Relaxed surfaces of NiIn (P6/mmm)

Miller indices refer to the conventional cell with roughly a = 5.2 Å, c = 4.3 Å. A slab's termination, or an adsorbate's site, needn't be the most stable one. Unless it was free, the lattice is the bulk crystal's, which may come from another functional.

A (0001) slab with Cl added as an adsorbate (ClIn18Ni18), relaxed in RPBE with the first 18 atoms held:
37
Lattice="0 9.2405 0 -8.0025 4.6203 0 0 0 20.9936" pbc="T T F"
In -2.668 1.54 5.853
In -5.335 3.08 5.853
In 0 3.08 5.853
In -5.335 6.16 5.853
In 0 6.16 5.853
In -2.668 7.7 5.853
In 0 0 8.138
Ni -4.001 2.31 8.138
Ni -1.334 2.31 8.138
Ni -5.335 4.62 8.138
In -2.668 4.62 8.138
Ni 0 4.62 8.138
Ni -6.669 6.93 8.138
Ni -4.001 6.93 8.138
Ni -1.334 6.93 8.138
In -5.335 9.241 8.138
Ni -2.668 9.241 8.138
Ni -6.669 11.551 8.138
In -5.335 3.08 10.332
In -2.668 7.7 10.332
In -2.643 1.554 10.361
In 0 3.08 10.399
In 0 6.132 10.361
In -5.359 6.174 10.361
Ni -4.002 2.33 12.478
Ni -5.352 4.61 12.478
Ni -1.351 6.921 12.478
Ni -4.001 6.951 12.478
Ni -2.65 9.23 12.478
Ni -6.651 11.541 12.478
Ni -1.372 2.288 12.58
Ni 0 4.664 12.58
Ni -6.631 6.909 12.58
In -2.715 4.648 12.719
In 0 9.186 12.719
In -5.287 9.268 12.719
Cl 0 3.08 14.319

A (0001) slab with Cl added as an adsorbate (ClIn18Ni18), relaxed in RPBE with the first 18 atoms held:
37
Lattice="0 9.2405 0 -8.0025 4.6203 0 0 0 20.9936" pbc="T T F"
In 0 0 5.649
In -2.668 4.62 5.649
In -5.335 9.241 5.649
Ni -4.001 2.31 5.993
Ni -1.334 2.31 5.993
Ni -5.335 4.62 5.993
Ni 0 4.62 5.993
Ni -6.669 6.93 5.993
Ni -4.001 6.93 5.993
Ni -1.334 6.93 5.993
Ni -2.668 9.241 5.993
Ni -6.669 11.551 5.993
In -2.668 1.54 8.138
In -5.335 3.08 8.138
In 0 3.08 8.138
In -5.335 6.16 8.138
In 0 6.16 8.138
In -2.668 7.7 8.138
Ni -4.001 2.311 10.325
Ni -1.334 6.93 10.325
Ni -2.668 9.241 10.34
Ni -6.669 11.551 10.34
Ni -1.33 2.29 10.357
Ni -5.354 4.613 10.357
In -2.668 4.62 10.351
Ni -6.669 6.93 10.413
Ni -4.005 6.95 10.357
Ni -7.984 9.248 10.357
In -5.333 9.244 10.454
In -0.002 9.237 10.454
In -0.204 3.198 12.618
In -5.131 6.043 12.618
In -0.008 6.235 12.647
In -2.599 7.731 12.647
In -2.736 10.751 12.647
In -5.327 12.246 12.647
Cl -6.669 6.93 14.59

A (0001) slab with Cl added as an adsorbate (ClIn18Ni18), relaxed in RPBE with the first 18 atoms held:
37
Lattice="0 9.2405 0 -8.0025 4.6203 0 0 0 20.9936" pbc="T T F"
In -2.668 1.54 5.853
In -5.335 3.08 5.853
In 0 3.08 5.853
In -5.335 6.16 5.853
In 0 6.16 5.853
In -2.668 7.7 5.853
In 0 0 8.138
Ni -4.001 2.31 8.138
Ni -1.334 2.31 8.138
Ni -5.335 4.62 8.138
In -2.668 4.62 8.138
Ni 0 4.62 8.138
Ni -6.669 6.93 8.138
Ni -4.001 6.93 8.138
Ni -1.334 6.93 8.138
In -5.335 9.241 8.138
Ni -2.668 9.241 8.138
Ni -6.669 11.551 8.138
In -5.323 3.075 10.342
In -0.009 3.075 10.347
In -5.323 6.165 10.342
In -0.009 6.166 10.347
In -2.665 7.728 10.389
In -2.665 10.753 10.389
Ni -4.024 2.339 12.499
Ni -1.307 2.339 12.508
Ni -5.307 4.62 12.486
Ni 0.001 4.62 12.487
Ni -6.663 6.939 12.482
Ni -4.024 6.902 12.499
Ni -1.307 6.902 12.508
Ni -6.663 11.542 12.482
Ni -2.673 9.241 12.626
In -7.942 4.62 12.786
In -5.349 9.241 12.794
In -2.659 4.62 12.875
Cl -2.023 9.241 14.775
